Relaxed structures: P-6m2 MoP(10-10) on P2/c ScTaO4(010)

5 cells of MoP(10-10) on 2 of ScTaO4(010), with [1-216] along [101]; the film is strained by +0.3% and −4.8% in the plane and +2.1% along its normal. The learned potential PET-MAD placed the film on the substrate, for up to three pairs of terminations. DFT then relaxed up to 6 Å on each side of the interface, with the rest of the substrate held and the rest of the film rigid, and the same atoms of each slab alone.

The interface (25 Mo, 64 O, 25 P, 16 Sc and 16 Ta atoms), relaxed in r2SCAN+rVV10:
146
Lattice="-4.6735 5.1068 0 -4.9332 -5.1068 0 0 0 50.4" pbc="T T F"
O -3.641 -2.82 7.296
O -6.046 0.28 7.297
O -1.242 0.28 7.297
O -3.511 2.287 7.296
Sc -4.843 -1.269 7.906
Sc -4.713 3.837 7.906
Ta -7.182 1.281 8.384
Ta -2.379 1.281 8.384
O -6.194 -2.278 8.916
O -8.296 -0.264 8.92
O -3.493 -0.264 8.92
O -6.064 2.829 8.916
O -3.544 -2.838 10.068
O -6.137 0.292 10.07
O -1.334 0.292 10.07
O -3.414 2.269 10.068
Ta -7.237 -1.275 10.528
Ta -2.434 -1.275 10.528
Sc -4.9 -3.831 11.287
Sc -4.771 1.276 11.287
O -5.994 -2.083 11.684
O -8.484 -0.47 11.685
O -3.68 -0.47 11.685
O -5.865 3.024 11.684
O -3.746 -3.035 12.962
O -5.926 0.482 12.962
O -1.123 0.482 12.962
O -3.616 2.072 12.962
Sc -4.836 -1.277 13.317
Sc -4.706 3.83 13.317
Ta -7.173 1.277 14.142
Ta -2.369 1.277 14.142
O -6.214 -2.226 14.55
O -8.261 -0.328 14.55
O -3.458 -0.328 14.55
O -6.084 2.881 14.55
O -3.523 -2.881 15.747
O -6.149 0.328 15.747
O -1.346 0.328 15.747
O -3.393 2.226 15.747
Ta -7.238 -1.277 16.156
Ta -2.434 -1.277 16.156
Sc -4.901 -3.83 16.981
Sc -4.771 1.277 16.981
O -5.991 -2.072 17.336
O -8.484 -0.482 17.336
O -3.681 -0.482 17.336
O -5.861 3.035 17.336
O -3.746 -3.035 18.637
O -5.926 0.482 18.637
O -1.123 0.482 18.637
O -3.616 2.072 18.637
Sc -4.836 -1.277 18.992
Sc -4.706 3.83 18.992
Ta -7.173 1.277 19.817
Ta -2.369 1.277 19.817
O -6.214 -2.226 20.226
O -8.261 -0.328 20.226
O -3.458 -0.328 20.226
O -6.084 2.881 20.226
O -3.523 -2.881 21.423
O -6.149 0.328 21.423
O -1.346 0.328 21.423
O -3.393 2.226 21.423
Ta -7.238 -1.277 21.831
Ta -2.434 -1.277 21.831
Sc -4.901 -3.83 22.656
Sc -4.771 1.277 22.656
O -5.991 -2.072 23.012
O -8.484 -0.482 23.012
O -3.681 -0.482 23.012
O -5.861 3.035 23.012
O -3.773 -3.057 24.33
O -5.953 0.464 24.326
O -1.121 0.475 24.288
O -3.623 2.071 24.305
Sc -4.83 -1.269 24.648
Sc -4.706 3.826 24.68
Ta -7.198 1.266 25.504
Ta -2.368 1.254 25.465
O -6.233 -2.199 25.848
O -6.126 2.862 25.813
O -3.444 -0.328 25.855
O -8.313 -0.324 26.006
O -6.124 0.296 27.125
O -1.295 0.34 27.059
O -3.379 2.231 27.081
O -3.502 -2.941 27.179
Ta -7.136 -1.34 27.488
Ta -2.403 -1.298 27.516
Sc -4.702 1.263 28.236
Sc -4.892 -3.953 28.31
O -5.978 -2.279 28.524
O -5.74 3.01 28.494
O -3.576 -0.4 28.607
O -8.16 -0.463 29.045
P -1.309 0.532 30.736
P -8.111 -0.524 30.769
P -4.219 1.542 30.85
P -7.066 2.531 30.911
P -5.207 -1.562 30.97
Mo -4.335 -3.607 31.912
Mo -7.19 -2.558 31.924
Mo -6.154 0.48 31.905
Mo -5.122 3.598 31.897
Mo -3.275 -0.5 31.956
P -5.763 -3.081 33.788
P -1.862 -1.027 33.791
P -4.73 -0.013 33.79
P -7.574 1.003 33.785
P -3.69 3.055 33.774
Mo -3.813 -2.053 34.744
Mo -6.675 -1.041 34.739
Mo -9.524 -0.014 34.737
Mo -2.778 1.011 34.74
Mo -5.632 2.032 34.744
P -5.243 -1.545 36.632
P -8.099 -0.524 36.632
P -1.349 0.498 36.632
P -4.205 1.519 36.632
P -7.061 2.54 36.632
Mo -4.335 -3.588 37.592
Mo -7.191 -2.567 37.592
Mo -3.296 -0.524 37.592
Mo -6.152 0.498 37.592
Mo -5.114 3.562 37.592
P -5.764 -3.076 39.48
P -1.869 -1.033 39.48
P -4.726 -0.012 39.48
P -7.582 1.01 39.48
P -3.687 3.052 39.48
Mo -3.816 -2.056 40.442
Mo -6.672 -1.035 40.442
Mo -9.528 -0.014 40.442
Mo -2.778 1.008 40.442
Mo -5.634 2.029 40.442
P -5.244 -1.546 42.36
P -8.1 -0.524 42.36
P -1.349 0.497 42.36
P -4.205 1.518 42.36
P -7.061 2.54 42.36
Mo -4.334 -3.588 43.125
Mo -7.19 -2.567 43.125
Mo -3.295 -0.524 43.125
Mo -6.151 0.497 43.125
Mo -5.113 3.561 43.125

The strained slab of P-6m2 MoP(10-10) alone (25 Mo and 25 P atoms), relaxed in r2SCAN+rVV10:
50
Lattice="-4.6735 5.1068 0 -4.9332 -5.1068 0 0 0 25.6" pbc="T T F"
P -5.267 -1.568 6.638
P -8.123 -0.547 6.638
P -1.373 0.475 6.638
P -4.229 1.496 6.638
P -7.085 2.517 6.638
Mo -4.359 -3.611 7.718
Mo -7.215 -2.59 7.718
Mo -3.32 -0.547 7.718
Mo -6.176 0.474 7.718
Mo -5.137 3.538 7.719
P -5.787 -3.1 9.57
P -1.892 -1.058 9.57
P -4.748 -0.036 9.57
P -7.604 0.985 9.57
P -3.709 3.028 9.57
Mo -3.839 -2.079 10.525
Mo -6.695 -1.058 10.525
Mo -9.551 -0.036 10.525
Mo -2.801 0.985 10.525
Mo -5.657 2.006 10.525
P -5.267 -1.568 12.415
P -8.123 -0.547 12.415
P -1.372 0.475 12.415
P -4.229 1.496 12.415
P -7.085 2.517 12.415
Mo -4.359 -3.611 13.375
Mo -7.215 -2.59 13.375
Mo -3.32 -0.547 13.375
Mo -6.176 0.475 13.375
Mo -5.137 3.539 13.375
P -5.788 -3.099 15.263
P -1.893 -1.056 15.263
P -4.749 -0.035 15.263
P -7.605 0.987 15.263
P -3.711 3.029 15.263
Mo -3.84 -2.079 16.225
Mo -6.696 -1.058 16.225
Mo -9.552 -0.037 16.225
Mo -2.801 0.985 16.225
Mo -5.657 2.006 16.225
P -5.268 -1.569 18.143
P -8.124 -0.547 18.143
P -1.373 0.474 18.143
P -4.229 1.495 18.143
P -7.085 2.517 18.143
Mo -4.358 -3.611 18.908
Mo -7.214 -2.59 18.908
Mo -3.319 -0.547 18.908
Mo -6.175 0.474 18.908
Mo -5.137 3.538 18.908
